Relaxed surfaces of Er2Rh9B6 (P6/mmm)

Miller indices refer to the conventional cell with roughly a = 5.6 Å, c = 8.5 Å. A slab's termination, or an adsorbate's site, needn't be the most stable one. Unless it was free, the lattice is the bulk crystal's, which may come from another functional.

A (0001) slab (24 B, 8 Er and 36 Rh atoms), relaxed in r2SCAN:
68
Lattice="5.5467 0 0 0 9.6072 0 0 0 32.3225" pbc="T T F"
B 0 3.118 7.793
B 0 6.489 7.793
Rh 0 4.804 8.864
Rh 1.384 2.422 9.062
Rh 4.163 2.422 9.062
Rh 1.384 7.185 9.062
Rh 4.163 7.185 9.062
Rh 2.773 0 9.174
Er 0 0 10.132
Er 2.773 4.804 10.069
B 2.773 1.564 10.443
B 0 3.145 10.4
B 0 6.463 10.4
B 2.773 8.043 10.443
Rh 0 4.804 11.829
Rh 2.773 0 11.944
Rh 1.388 2.397 11.916
Rh 4.159 2.397 11.916
Rh 1.388 7.211 11.916
Rh 4.159 7.211 11.916
B 2.773 1.615 13.325
B 0 3.213 13.297
B 0 6.394 13.297
B 2.773 7.992 13.325
Er 2.773 4.804 13.61
Er 0 0 13.658
Rh 0 4.804 14.739
Rh 2.773 0 14.772
Rh 1.389 2.411 14.765
Rh 4.158 2.411 14.765
Rh 1.389 7.196 14.765
Rh 4.158 7.196 14.765
B 2.773 1.604 16.164
B 0 3.2 16.159
B 0 6.407 16.159
B 2.773 8.003 16.164
Rh 2.773 0 17.584
Rh 1.384 2.393 17.558
Rh 4.162 2.393 17.558
Rh 0 4.804 17.551
Rh 1.384 7.215 17.558
Rh 4.162 7.215 17.558
Er 0 0 18.713
Er 2.773 4.804 18.665
B 2.773 1.59 19.026
B 0 3.189 18.998
B 0 6.419 18.998
B 2.773 8.017 19.026
Rh 1.385 2.407 20.407
Rh 4.161 2.407 20.407
Rh 0 4.804 20.379
Rh 1.385 7.2 20.407
Rh 4.161 7.2 20.407
Rh 2.773 0 20.494
B 2.773 1.659 21.922
B 0 3.24 21.879
B 0 6.368 21.879
B 2.773 7.948 21.922
Er 2.773 4.804 22.191
Er 0 0 22.253
Rh 0 4.804 23.149
Rh 1.39 2.381 23.261
Rh 4.157 2.381 23.261
Rh 1.39 7.226 23.261
Rh 4.157 7.226 23.261
Rh 2.773 0 23.459
B 2.773 1.685 24.53
B 2.773 7.922 24.53

A (10-10) slab (18 B, 6 Er and 27 Rh atoms), relaxed in r2SCAN with the first 17 atoms held:
51
Lattice="5.5467 0 0 0 8.5213 0 0 0 28.0897" pbc="T T F"
B 0 1.428 12.444
B 0 4.261 12.444
B 0 7.093 12.444
Rh 1.387 0 13.244
Rh 4.16 0 13.244
Rh 1.387 2.859 13.244
Rh 4.16 2.859 13.244
Rh 1.387 5.662 13.244
Rh 4.16 5.662 13.244
B 2.773 1.428 14.045
B 2.773 4.261 14.045
B 2.773 7.093 14.045
Rh 2.773 0 15.646
Er 0 1.748 15.646
Rh 2.773 2.859 15.646
Rh 2.773 5.662 15.646
Er 0 6.774 15.646
B 2.773 1.419 7.848
B 2.773 7.102 7.848
Rh 1.418 0 8.481
Rh 4.128 0 8.481
Rh 1.406 2.81 8.453
Rh 4.14 2.81 8.453
Rh 1.406 5.711 8.453
Rh 4.14 5.711 8.453
B 2.773 4.261 8.837
B 0 1.43 9.235
B 0 4.261 9.183
B 0 7.091 9.235
Rh 0 2.865 10.843
Rh 0 5.656 10.843
Rh 0 0 10.85
Er 2.773 1.737 10.862
Er 2.773 6.784 10.862
B 2.773 1.427 17.274
B 2.773 4.261 17.28
B 2.773 7.095 17.274
Rh 1.37 0 18.038
Rh 4.176 0 18.038
Rh 1.358 2.874 18.011
Rh 4.188 2.874 18.011
Rh 1.358 5.647 18.011
Rh 4.188 5.647 18.011
B 0 4.261 19.038
B 0 1.419 19.072
B 0 7.102 19.072
Er 2.773 1.753 20.084
Er 2.773 6.768 20.084
Rh 0 0 20.507
Rh 0 2.845 20.489
Rh 0 5.676 20.489

A (10-12) slab (24 B, 8 Er and 36 Rh atoms), relaxed in r2SCAN with the first 27 atoms held:
68
Lattice="5.5467 0 0 0 12.8418 0 0 0 28.0239" pbc="T T F"
B 2.773 1.629 11.89
Rh 2.773 3.757 11.876
B 2.773 5.905 11.884
Er 2.773 10.408 12.135
Rh 1.387 7.451 12.421
Rh 4.16 7.451 12.421
Er 0 4.495 12.707
B 0 0.431 12.952
B 0 8.998 12.959
Rh 0 11.145 12.966
Rh 1.387 1.96 13.47
Rh 4.16 1.96 13.47
B 2.773 3.509 14.009
Rh 2.773 5.654 14.015
B 2.773 7.8 14.021
Rh 1.387 9.348 14.56
Rh 4.16 9.348 14.56
Rh 0 0.163 15.064
B 0 2.311 15.071
B 0 10.877 15.077
Er 0 6.814 15.322
Rh 1.387 3.857 15.609
Rh 4.16 3.857 15.609
Er 2.773 0.901 15.895
B 2.773 5.404 16.146
B 2.773 9.679 16.14
Rh 2.773 7.551 16.154
Rh 2.773 0.209 7.724
B 2.773 2.16 7.698
Rh 1.371 3.597 8.285
Rh 4.176 3.597 8.285
B 0 5.18 8.646
B 0 9.503 8.689
Rh 0 7.457 8.781
Er 0 1.022 9.003
Rh 1.405 10.931 9.322
Rh 4.141 10.931 9.322
B 2.773 4.001 9.693
Er 2.773 8.059 9.665
B 2.773 12.557 9.657
Rh 2.773 1.867 9.857
Rh 1.381 5.549 10.255
Rh 4.166 5.549 10.255
B 0 7.113 10.763
B 0 11.413 10.759
Rh 0 9.234 10.878
Rh 1.398 0.085 11.412
Rh 4.149 0.085 11.412
Rh 1.393 11.206 16.627
Rh 4.154 11.206 16.627
Rh 0 2.082 17.142
B 0 12.741 17.237
B 0 4.195 17.258
Rh 1.382 5.74 17.767
Rh 4.165 5.74 17.767
B 2.773 7.31 18.298
Rh 2.773 9.556 18.284
Er 2.773 3.262 18.359
B 2.773 11.621 18.413
Rh 1.411 0.373 18.659
Rh 4.136 0.373 18.659
Er 0 10.245 18.979
Rh 0 3.835 19.248
B 0 1.791 19.326
B 0 6.071 19.387
Rh 1.348 7.707 19.68
Rh 4.199 7.707 19.68
B 2.773 8.929 20.295

A (20-21) slab (30 B, 10 Er and 45 Rh atoms), relaxed in r2SCAN with the first 31 atoms held:
85
Lattice="5.5467 0 0 2.7734 17.7065 0 0 0 26.8365" pbc="T T F"
Er 2.773 5.216 11.404
B 5.547 11.434 11.493
B 2.773 17.344 11.495
Rh 5.547 6.899 11.878
Rh 4.16 15.752 11.878
Rh 6.933 15.752 11.878
B 5.547 2.363 12.263
B 5.547 14.16 12.261
Er 2.773 8.581 12.352
Rh 1.387 0.797 12.654
Rh 4.16 0.797 12.654
Rh 5.547 9.65 12.654
B 5.547 5.089 13.032
B 5.547 16.909 13.036
Rh 1.387 3.495 13.414
Rh 4.16 3.495 13.414
Rh 5.547 12.348 13.414
Er 2.773 13.418 13.716
B 2.773 1.929 13.805
B 5.547 7.839 13.807
Rh 1.387 6.247 14.19
Rh 4.16 6.247 14.19
Rh 5.547 15.1 14.19
B 2.773 4.655 14.573
B 5.547 10.565 14.575
Er 2.773 16.782 14.664
Rh 2.773 0.145 14.966
Rh 4.16 8.999 14.966
Rh 6.933 8.999 14.966
B 2.773 7.404 15.348
B 5.547 13.291 15.344
Rh 2.773 10.867 8.007
Rh 1.352 2.056 8.11
Rh 4.194 2.056 8.11
Er 5.547 9.634 8.152
B 5.547 0.458 8.455
B 2.773 6.396 8.562
B 2.773 3.381 8.686
Rh 1.403 4.9 8.78
Rh 4.144 4.9 8.78
Rh 2.773 13.72 8.776
B 2.773 9.148 8.96
B 5.547 3.237 9.068
Er 5.547 14.687 9.483
Rh 1.415 7.591 9.576
Rh 4.131 7.591 9.576
Rh 2.773 16.562 9.584
B 2.773 11.922 9.745
B 5.547 5.989 9.938
Er 2.773 0.501 10.128
Rh 5.547 1.498 10.387
Rh 4.139 10.323 10.374
Rh 6.954 10.323 10.374
B 2.773 14.627 10.548
B 5.547 8.738 10.742
Rh 5.547 4.177 11.096
Rh 4.139 12.978 11.129
Rh 6.955 12.978 11.129
Rh 2.773 2.808 15.728
Rh 4.146 11.679 15.692
Rh 6.948 11.679 15.692
Er 5.547 3.889 16.025
B 5.547 16.017 16.118
B 2.773 10.096 16.257
Rh 2.773 5.572 16.406
Rh 4.131 14.467 16.431
Rh 6.962 14.467 16.431
Er 5.547 7.212 16.82
B 2.773 1.014 17.005
B 2.773 12.769 17.083
B 5.547 0.92 17.333
Rh 2.773 8.174 17.267
Rh 4.134 17.116 17.268
Rh 6.96 17.116 17.268
B 2.773 3.817 17.687
B 2.773 15.562 17.744
Rh 1.36 2.24 18.048
Rh 4.187 2.24 18.048
Er 5.547 12.516 17.984
Rh 2.773 11 18.052
B 2.773 6.538 18.432
Rh 1.366 5.012 18.584
Rh 4.181 5.012 18.584
Rh 2.773 13.827 18.749
B 5.547 3.512 19.001

A (10-11) slab (18 B, 6 Er and 27 Rh atoms), relaxed in r2SCAN with the first 22 atoms held:
51
Lattice="5.5467 0 0 2.7734 9.7819 0 0 0 27.6728" pbc="T T F"
B 5.547 2.139 11.664
Rh 1.387 3.753 11.655
Rh 4.16 3.753 11.655
B 2.773 5.393 11.66
Er 5.547 8.945 11.825
Rh 5.547 0.132 12.37
B 5.547 4.606 13.055
Rh 4.16 6.244 13.059
Rh 6.933 6.244 13.059
B 2.773 7.881 13.063
Rh 5.547 2.574 13.747
Er 2.773 3.542 14.293
B 5.547 0.566 14.453
B 5.547 7.095 14.457
Rh 4.16 8.734 14.463
Rh 6.933 8.734 14.463
Rh 5.547 5.064 15.151
Rh 1.387 1.394 15.839
Rh 4.16 1.394 15.839
B 5.547 3.034 15.844
B 5.547 9.562 15.848
Er 2.773 6.587 16.009
Er 5.547 1.08 8.027
Rh 2.773 2.311 8.152
B 2.773 0.373 8.563
B 2.773 7.017 8.865
Rh 4.194 8.565 9.019
Rh 6.9 8.565 9.019
Rh 2.773 5.116 9.62
B 2.773 3.004 10.069
Rh 1.411 1.337 10.344
Rh 4.136 1.337 10.344
Er 5.547 5.894 10.281
B 2.773 9.444 10.269
Rh 2.773 7.44 11.035
Rh 5.547 7.543 16.557
Rh 1.398 3.92 17.211
Rh 4.149 3.92 17.211
B 2.773 2.239 17.271
B 5.547 5.529 17.251
Rh 2.773 0.2 17.875
Er 5.547 1.373 18.432
Rh 4.136 6.315 18.64
Rh 6.958 6.315 18.64
B 2.773 4.726 18.653
B 5.547 7.966 18.804
B 2.773 7.794 19.008
Rh 2.773 2.601 19.228
B 2.773 0.737 19.96
Rh 4.178 8.935 19.953
Rh 6.915 8.935 19.953

A (20-23) slab (36 B, 12 Er and 54 Rh atoms), relaxed in r2SCAN:
102
Lattice="5.5467 0 0 2.7734 22.3186 0 0 0 25.8612" pbc="T T F"
Er 5.547 0.97 7.958
B 2.773 4.304 8.073
B 5.547 11.718 8.086
B 2.773 19.211 8.054
B 2.773 0.096 8.389
Rh 2.773 2.271 8.395
Rh 2.773 17.19 8.397
Rh 1.381 5.853 8.459
Rh 4.166 5.853 8.459
Rh 5.547 9.71 8.451
Rh 4.151 13.234 8.452
Rh 6.943 13.234 8.452
Rh 4.189 20.735 8.483
Rh 6.905 20.735 8.483
B 5.547 7.456 8.644
B 2.773 14.851 8.584
Er 5.547 17.857 9.211
Er 2.773 10.805 9.515
B 2.773 6.464 9.812
B 5.547 13.857 9.794
B 2.773 21.334 9.872
Rh 4.152 15.472 10.098
Rh 6.942 15.472 10.098
Rh 1.412 0.644 10.238
Rh 4.135 0.644 10.238
Rh 2.773 4.321 10.216
Rh 1.368 8.03 10.204
Rh 4.179 8.03 10.204
Rh 2.773 19.211 10.239
Rh 5.547 11.766 10.269
B 2.773 2.254 10.426
B 2.773 17.085 10.407
B 5.547 9.661 10.453
Er 5.547 5.157 10.873
Er 5.547 20.55 11.347
B 5.547 1.191 11.691
B 2.773 8.622 11.711
B 5.547 16.039 11.664
Rh 1.393 2.775 12.019
Rh 4.153 2.775 12.019
Rh 2.773 6.519 12.032
Rh 5.547 13.949 11.969
Rh 4.16 17.643 12.002
Rh 6.934 17.643 12.002
Rh 2.773 21.404 12.028
Rh 1.382 10.212 12.057
Rh 4.164 10.212 12.057
B 2.773 4.396 12.338
B 5.547 11.821 12.335
B 2.773 19.267 12.343
Er 2.773 14.792 12.708
Er 5.547 7.83 13.153
B 5.547 3.356 13.519
B 2.773 10.801 13.526
B 5.547 18.227 13.523
Rh 5.547 1.218 13.834
Rh 4.156 12.41 13.804
Rh 6.938 12.41 13.804
Rh 5.547 16.103 13.829
Rh 4.167 19.847 13.842
Rh 6.927 19.847 13.842
Rh 1.386 4.979 13.86
Rh 4.16 4.979 13.86
Rh 2.773 8.673 13.892
B 2.773 6.583 14.197
B 5.547 14 14.15
B 2.773 21.432 14.17
Er 2.773 2.072 14.514
Er 2.773 17.466 14.988
B 2.773 12.961 15.409
B 5.547 20.368 15.435
B 5.547 5.537 15.454
Rh 5.547 3.411 15.622
Rh 2.773 10.856 15.592
Rh 5.547 18.301 15.645
Rh 4.185 21.978 15.623
Rh 6.908 21.978 15.623
Rh 4.141 14.592 15.657
Rh 6.952 14.592 15.657
Rh 1.379 7.15 15.763
Rh 4.168 7.15 15.763
B 5.547 1.289 15.99
B 5.547 16.158 16.049
B 2.773 8.765 16.067
Er 5.547 11.817 16.347
Er 2.773 4.765 16.651
B 2.773 15.166 17.217
B 5.547 7.771 17.278
Rh 1.415 1.887 17.378
Rh 4.131 1.887 17.378
Rh 1.378 9.388 17.41
Rh 4.169 9.388 17.41
Rh 2.773 12.912 17.41
Rh 4.154 16.769 17.402
Rh 6.939 16.769 17.402
B 2.773 0.207 17.472
Rh 5.547 5.433 17.465
Rh 5.547 20.351 17.466
B 5.547 3.411 17.807
B 2.773 10.904 17.775
B 5.547 18.318 17.788
Er 2.773 21.652 17.903

A (11-21) slab (24 B, 8 Er and 36 Rh atoms), relaxed in r2SCAN with the first 28 atoms held:
68
Lattice="9.6072 0 0 4.8036 8.9612 0 0 0 25.8288" pbc="T T F"
Er 9.607 6.441 11.055
Rh 2.402 2.29 11.162
Rh 7.205 2.29 11.162
B 6.405 6.745 11.154
B 12.81 6.745 11.154
Rh 4.804 8.103 11.596
B 1.601 0.5 12.038
B 8.006 0.5 12.038
Rh 7.205 4.955 12.03
Rh 12.009 4.955 12.03
Er 4.804 0.804 12.137
Rh 9.607 1.86 12.481
B 8.006 3.193 12.914
B 11.208 3.193 12.914
Rh 7.205 7.674 12.914
Rh 12.009 7.674 12.914
Rh 9.607 4.526 13.348
Er 4.804 5.583 13.692
Rh 2.402 1.431 13.799
Rh 7.205 1.431 13.799
B 8.006 5.886 13.791
B 11.208 5.886 13.791
Rh 9.607 7.245 14.233
Rh 2.402 4.097 14.667
Rh 7.205 4.097 14.667
B 8.006 8.603 14.675
B 11.208 8.603 14.675
Er 4.804 8.906 14.774
Rh 2.176 0.334 7.82
Rh 9.539 6.188 8.269
B 7.948 7.572 8.386
B 9.502 4.121 8.592
Rh 7.582 3.26 8.658
Rh 1.862 3.378 8.665
B 10.98 7.498 8.748
Er 4.968 7.267 8.813
Rh 9.586 8.947 9.085
B 2.993 1.544 9.169
B 6.4 1.427 9.351
Rh 12.057 5.935 9.424
Rh 7.231 5.864 9.451
Er 9.638 1.615 9.723
Rh 4.752 2.661 9.781
B 6.405 4.017 10.138
B 3.142 4.043 10.16
Rh 12.093 8.652 10.158
Rh 7.211 8.545 10.332
Rh 4.804 5.295 10.716
Rh 4.804 1.092 15.113
Rh 12.015 6.802 15.497
B 3.141 2.343 15.669
B 6.405 2.369 15.691
Rh 7.289 6.696 15.671
Rh 4.752 3.725 16.048
Er 9.638 4.772 16.106
Rh 2.449 0.451 16.405
Rh 7.23 0.522 16.378
B 6.4 4.959 16.478
B 2.993 4.842 16.66
Rh 4.782 6.4 16.743
Er 9.771 8.081 17.015
B 6.176 7.849 17.081
B 9.501 2.265 17.237
Rh 1.861 3.008 17.163
Rh 7.582 3.126 17.171
B 12.752 7.776 17.442
Rh 9.539 0.199 17.559
Rh 11.783 6.053 18.009

A (20-21) slab (30 B, 10 Er and 45 Rh atoms), relaxed in r2SCAN with the first 34 atoms held:
85
Lattice="5.5467 0 0 2.7734 17.7065 0 0 0 27.229" pbc="T T F"
Rh 5.547 1.449 11.503
Rh 4.16 10.302 11.503
Rh 6.933 10.302 11.503
B 5.547 8.708 11.885
B 2.773 14.594 11.881
Rh 5.547 4.147 12.263
Rh 4.16 13 12.263
Rh 6.933 13 12.263
Er 2.773 5.216 12.565
B 5.547 11.434 12.654
B 2.773 17.344 12.656
Rh 5.547 6.899 13.039
Rh 4.16 15.752 13.039
Rh 6.933 15.752 13.039
B 5.547 2.363 13.424
B 5.547 14.16 13.422
Er 2.773 8.581 13.513
Rh 1.387 0.797 13.815
Rh 4.16 0.797 13.815
Rh 5.547 9.65 13.815
B 5.547 5.089 14.193
B 5.547 16.909 14.197
Rh 1.387 3.495 14.575
Rh 4.16 3.495 14.575
Rh 5.547 12.348 14.575
Er 2.773 13.418 14.877
B 2.773 1.929 14.966
B 5.547 7.839 14.968
Rh 1.387 6.247 15.351
Rh 4.16 6.247 15.351
Rh 5.547 15.1 15.351
B 2.773 4.655 15.734
B 5.547 10.565 15.736
Er 2.773 16.782 15.825
Rh 2.773 5.375 7.668
Er 5.547 6.404 8.326
B 2.773 0.752 8.377
Rh 2.773 8.22 8.355
Rh 4.166 16.972 8.643
Rh 6.928 16.972 8.643
B 2.773 3.651 8.723
B 2.773 15.414 8.815
Rh 1.412 2.103 9.133
Rh 4.134 2.103 9.133
Er 5.547 9.763 9.225
Rh 2.773 10.998 9.173
B 2.773 6.456 9.338
B 5.547 0.499 9.479
Rh 1.409 4.742 9.992
Rh 4.138 4.742 9.992
Rh 2.773 13.803 9.968
B 2.773 9.199 10.114
B 5.547 3.214 10.309
Er 5.547 14.81 10.404
Rh 1.403 7.54 10.731
Rh 4.143 7.54 10.731
Rh 2.773 16.418 10.819
B 2.773 11.896 10.981
B 5.547 5.961 11.096
Er 2.773 0.458 11.194
Rh 2.773 0.132 16.121
Rh 4.143 9.043 16.087
Rh 6.95 9.043 16.087
B 5.547 13.255 16.575
B 2.773 7.367 16.699
Rh 2.773 2.801 16.843
Rh 4.144 11.673 16.914
Rh 6.949 11.673 16.914
Er 5.547 3.804 17.091
B 5.547 16.072 17.28
B 2.773 10.107 17.367
Rh 2.773 5.443 17.645
B 2.773 12.986 17.569
Rh 4.137 14.48 17.635
Rh 6.956 14.48 17.635
Er 5.547 7.314 17.734
B 2.773 1.091 18.172
Rh 2.773 8.363 18.394
Rh 4.142 17.151 18.436
Rh 6.952 17.151 18.436
B 5.547 0.963 18.507
B 2.773 15.66 18.672
B 2.773 3.852 18.78
Rh 1.417 2.272 19.129
Rh 4.13 2.272 19.129

A (21-31) slab (36 B, 12 Er and 54 Rh atoms), relaxed in r2SCAN with the first 40 atoms held:
102
Lattice="10.1675 0 0 2.6026 12.5753 0 0 0 25.6424" pbc="T T F"
Rh 7.898 2.305 10.899
B 3.571 0.925 11.195
Rh 3.989 3.011 11.191
B 4.432 5.112 11.194
Rh 10.374 9.299 11.191
Er 5.58 9.473 11.264
Rh 10.294 3.746 11.495
B 5.945 2.353 11.786
Rh 6.385 4.453 11.787
B 6.826 6.553 11.789
Rh 2.603 10.74 11.787
Rh 2.476 5.159 12.079
Er 9.792 12.007 12.311
B 8.339 3.793 12.381
Rh 8.781 5.894 12.383
B 9.199 7.981 12.379
Rh 4.999 12.182 12.383
Rh 4.872 6.601 12.675
Rh 4.745 1.02 12.967
Er 10.119 1.194 13.039
B 10.712 5.221 12.971
Rh 11.13 7.307 12.967
B 11.573 9.409 12.969
Rh 7.268 8.042 13.271
Rh 7.142 2.461 13.563
B 2.919 6.649 13.561
Rh 3.359 8.749 13.563
B 3.8 10.849 13.565
Rh 9.618 9.455 13.855
Er 4.164 3.728 14.087
Rh 9.538 3.903 14.159
B 5.313 8.089 14.157
Rh 5.755 10.19 14.159
B 6.173 12.277 14.155
Rh 12.014 10.897 14.451
B 5.945 1.129 14.745
Rh 1.719 5.316 14.743
B 7.686 9.517 14.747
Rh 8.105 11.604 14.743
Er 7.093 5.49 14.815
Rh 6.131 0.769 7.738
Rh 2.424 6.944 7.867
B 2.917 8.878 7.882
Er 1.053 0.791 8.145
Rh 9.132 7.485 8.188
Rh 8.626 2.361 8.258
B 10.733 6.091 8.311
B 4.283 6.377 8.382
Rh 4.889 8.408 8.398
Rh 11.255 9.214 8.628
B 5.349 10.393 8.573
B 7.035 7.685 8.715
Rh 0.876 4.088 8.831
Rh 7.279 9.839 8.846
B 7.717 11.954 8.778
Rh 3.404 10.66 9.02
Er 5.707 3.292 9.059
B 7.48 0.909 9.175
B 9.256 9.179 9.344
Rh 3.383 4.967 9.441
Rh 9.608 11.299 9.464
Rh 5.78 12.101 9.599
Er 8.572 5.17 9.706
B 9.877 2.51 9.789
Rh 5.823 6.35 9.855
Rh 9.36 0.196 10.044
B 11.576 10.699 9.972
Rh 5.475 0.831 10.337
B 2.027 3.73 10.516
Rh 1.631 1.658 10.588
Er 2.592 7.682 10.553
Rh 8.039 7.882 10.633
B 3.78 12.094 10.584
Rh 4.259 12.36 15.018
Rh 7.943 0.444 15.324
Rh 4.083 6.764 15.29
B 8.316 2.531 15.398
B 10.044 10.716 15.555
Rh 3.938 1.151 15.743
Er 11.368 8.036 15.698
Rh 10.28 1.919 15.907
Rh 6.42 8.182 15.883
B 10.621 4.066 16.027
B 12.439 12.309 16.165
Rh 6.306 2.616 16.277
Er 4.065 9.808 16.345
Rh 2.415 3.402 16.545
Rh 8.836 9.187 16.478
B 2.007 1.277 16.556
B 4.366 2.908 16.743
Rh 8.616 4.052 16.715
B 2.628 5.62 16.755
Rh 4.808 4.856 17.018
B 9.061 7.159 17.012
Rh 11.312 10.854 17.091
Rh 10.679 5.792 17.173
B 5.272 7.108 17.236
Er 8.673 12.447 17.182
B 6.773 4.398 17.433
Rh 7.212 6.334 17.552
Rh 3.621 12.426 17.606
Rh 3.305 7.198 17.782

A (21-30) slab (36 B, 12 Er and 54 Rh atoms), relaxed in r2SCAN with the first 39 atoms held:
102
Lattice="8.5213 0 0 0 14.6753 0 0 0 26.1736" pbc="T T F"
Rh 0 3.145 11.271
Rh 2.859 3.145 11.271
Rh 5.662 3.145 11.271
Er 1.748 10.482 11.271
Er 6.774 10.482 11.271
B 1.428 7.338 11.876
B 4.261 7.338 11.876
B 7.093 7.338 11.876
Rh 0 5.765 12.179
Rh 2.859 5.765 12.179
Rh 5.662 5.765 12.179
Rh 0 13.103 12.179
Rh 2.859 13.103 12.179
Rh 5.662 13.103 12.179
B 1.428 4.193 12.482
B 4.261 4.193 12.482
B 7.093 4.193 12.482
Er 1.748 1.048 13.087
Er 6.774 1.048 13.087
Rh 0 8.386 13.087
Rh 2.859 8.386 13.087
Rh 5.662 8.386 13.087
B 1.428 12.579 13.692
B 4.261 12.579 13.692
B 7.093 12.579 13.692
Rh 0 3.669 13.995
Rh 2.859 3.669 13.995
Rh 5.662 3.669 13.995
Rh 0 11.006 13.995
Rh 2.859 11.006 13.995
Rh 5.662 11.006 13.995
B 1.428 9.434 14.297
B 4.261 9.434 14.297
B 7.093 9.434 14.297
Er 1.748 6.289 14.902
Er 6.774 6.289 14.902
Rh 0 13.627 14.902
Rh 2.859 13.627 14.902
Rh 5.662 13.627 14.902
Er 1.726 0.208 8.067
Er 6.795 0.208 8.067
B 1.379 11.553 8.322
B 7.142 11.553 8.322
Rh 0 2.568 8.457
Rh 2.868 2.715 8.508
Rh 5.653 2.715 8.508
Rh 2.647 9.978 8.599
Rh 5.875 9.978 8.599
Rh 0 10.014 8.751
B 1.375 8.413 8.92
B 7.146 8.413 8.92
B 4.261 11.087 9.204
Rh 0 12.762 9.28
Rh 2.832 12.609 9.4
Rh 5.689 12.609 9.4
B 4.261 9.15 9.566
Er 1.741 5.126 9.71
Er 6.78 5.126 9.71
B 1.425 2.243 9.867
B 4.261 2.19 9.893
B 7.096 2.243 9.867
Rh 0 7.649 10.241
Rh 2.825 7.816 10.299
Rh 5.696 7.816 10.299
Rh 0 0.579 10.42
Rh 2.886 0.565 10.413
Rh 5.635 0.565 10.413
B 1.43 13.669 10.676
B 4.261 13.682 10.655
B 7.092 13.669 10.676
B 4.261 3.043 15.567
B 1.419 3.083 15.557
B 7.102 3.083 15.557
Rh 0 1.521 15.766
Rh 2.833 1.545 15.813
Rh 5.688 1.545 15.813
Rh 0 8.92 15.772
Rh 2.86 8.944 15.796
Rh 5.661 8.944 15.796
B 4.261 14.613 16.276
B 1.403 14.607 16.355
B 7.118 14.607 16.355
Er 1.741 11.539 16.543
Er 6.78 11.539 16.543
Rh 0 4.349 16.658
Rh 2.827 4.305 16.677
Rh 5.694 4.305 16.677
B 4.261 5.738 16.903
B 1.418 8.657 17.495
B 4.261 8.678 17.456
B 7.103 8.657 17.495
B 1.431 5.475 17.624
B 7.09 5.475 17.624
Rh 2.821 6.946 17.642
Rh 5.7 6.946 17.642
Rh 0 6.955 17.617
Rh 0 13.758 17.576
Rh 2.85 13.945 17.581
Rh 5.671 13.945 17.581
Rh 0 9.862 18.311
Rh 2.845 9.688 18.438
Rh 5.676 9.688 18.438

A (10-12) slab (24 B, 8 Er and 36 Rh atoms), relaxed in r2SCAN with the first 29 atoms held:
68
Lattice="5.5467 0 0 0 12.8418 0 0 0 27.4908" pbc="T T F"
Rh 1.387 5.755 11.379
Rh 4.16 5.755 11.379
B 2.773 7.284 11.896
Rh 2.773 9.412 11.882
B 2.773 11.559 11.89
Er 2.773 3.22 12.141
Rh 1.387 0.264 12.427
Rh 4.16 0.264 12.427
Er 0 10.149 12.713
B 0 1.81 12.965
Rh 0 3.958 12.972
B 0 6.086 12.959
Rh 1.387 7.615 13.476
Rh 4.16 7.615 13.476
B 2.773 0.613 14.027
B 2.773 9.163 14.015
Rh 2.773 11.309 14.021
Rh 1.387 2.161 14.566
Rh 4.16 2.161 14.566
B 0 3.69 15.083
Rh 0 5.818 15.07
B 0 7.965 15.077
Er 0 12.468 15.329
Rh 1.387 9.512 15.615
Rh 4.16 9.512 15.615
Er 2.773 6.555 15.901
B 2.773 2.492 16.146
Rh 2.773 0.364 16.16
B 2.773 11.059 16.152
B 2.773 7.856 7.674
B 2.773 3.726 7.798
Rh 2.773 5.79 7.781
Rh 1.368 9.255 8.282
Rh 4.178 9.255 8.282
B 0 2.25 8.693
B 0 10.814 8.651
Rh 0 0.241 8.801
Er 0 6.704 8.957
Rh 1.385 3.751 9.217
Rh 4.162 3.751 9.217
Er 2.773 0.884 9.637
B 2.773 5.408 9.736
B 2.773 9.669 9.696
Rh 2.773 7.541 9.85
Rh 1.383 11.199 10.271
Rh 4.164 11.199 10.271
B 0 4.223 10.833
B 0 12.749 10.789
Rh 0 2.071 10.87
Rh 1.398 4.038 16.62
Rh 4.149 4.038 16.62
Rh 0 7.734 17.149
B 0 5.553 17.252
B 0 9.861 17.27
Rh 1.381 11.422 17.745
Rh 4.166 11.422 17.745
Rh 2.773 2.322 18.233
B 2.773 0.168 18.336
Er 2.773 8.938 18.344
B 2.773 4.36 18.48
Rh 1.42 6.014 18.661
Rh 4.126 6.014 18.661
Er 0 2.861 18.821
B 0 7.447 19.31
Rh 0 9.494 19.25
B 0 11.877 19.389
Rh 1.394 0.424 19.757
Rh 4.153 0.424 19.757
